Relaxed surfaces of LaCoSi (P4/nmm)

Miller indices refer to the conventional cell with roughly a = 4.1 Å, c = 7.3 Å. A slab's termination, or an adsorbate's site, needn't be the most stable one. Unless it was free, the lattice is the bulk crystal's, which may come from another functional.

A (001) slab (4 Co, 4 La and 4 Si atoms), relaxed in RPBE:
12
Lattice="5.7065 0 0 0 5.7833 0 0 0 20.2379" pbc="T T F"
La 4.28 0 7.847
La 1.427 2.892 7.847
Si 1.427 0 8.936
Si 4.28 2.892 8.936
Co 0 1.446 10.119
Co 2.853 1.446 10.119
Co 0 4.337 10.119
Co 2.853 4.337 10.119
Si 4.28 0 11.302
Si 1.427 2.892 11.302
La 1.427 0 12.391
La 4.28 2.892 12.391

A (001) slab with N added as an adsorbate (4 Co, 4 La, 1 N and 4 Si atoms), relaxed in RPBE with the first 8 atoms held:
13
Lattice="5.7065 0 0 0 5.7833 0 0 0 20.2379" pbc="T T F"
La 4.28 0 6.597
La 1.427 2.892 6.597
Si 1.427 0 7.686
Si 4.28 2.892 7.686
Co 0 1.446 8.869
Co 2.853 1.446 8.869
Co 0 4.337 8.869
Co 2.853 4.337 8.869
Si 4.243 0.04 10.048
Si 1.432 2.885 10.074
La 1.286 0 11.298
La 4.28 3.056 11.299
N 4.539 5.501 11.756

A (001) slab with N added as an adsorbate (4 Co, 4 La, 1 N and 4 Si atoms, net moment 0.1 μB), relaxed in RPBE with the first 8 atoms held:
13
Lattice="5.7065 0 0 0 5.7833 0 0 0 20.2379" pbc="T T F"
La 4.28 0 6.597
La 1.427 2.892 6.597
Si 1.427 0 7.686
Si 4.28 2.892 7.686
Co 0 1.446 8.869
Co 2.853 1.446 8.869
Co 0 4.337 8.869
Co 2.853 4.337 8.869
Si 4.325 0 10.052
Si 1.419 2.892 10.075
La 1.579 0 11.317
La 4.27 2.892 11.267
N 4.022 0 11.775
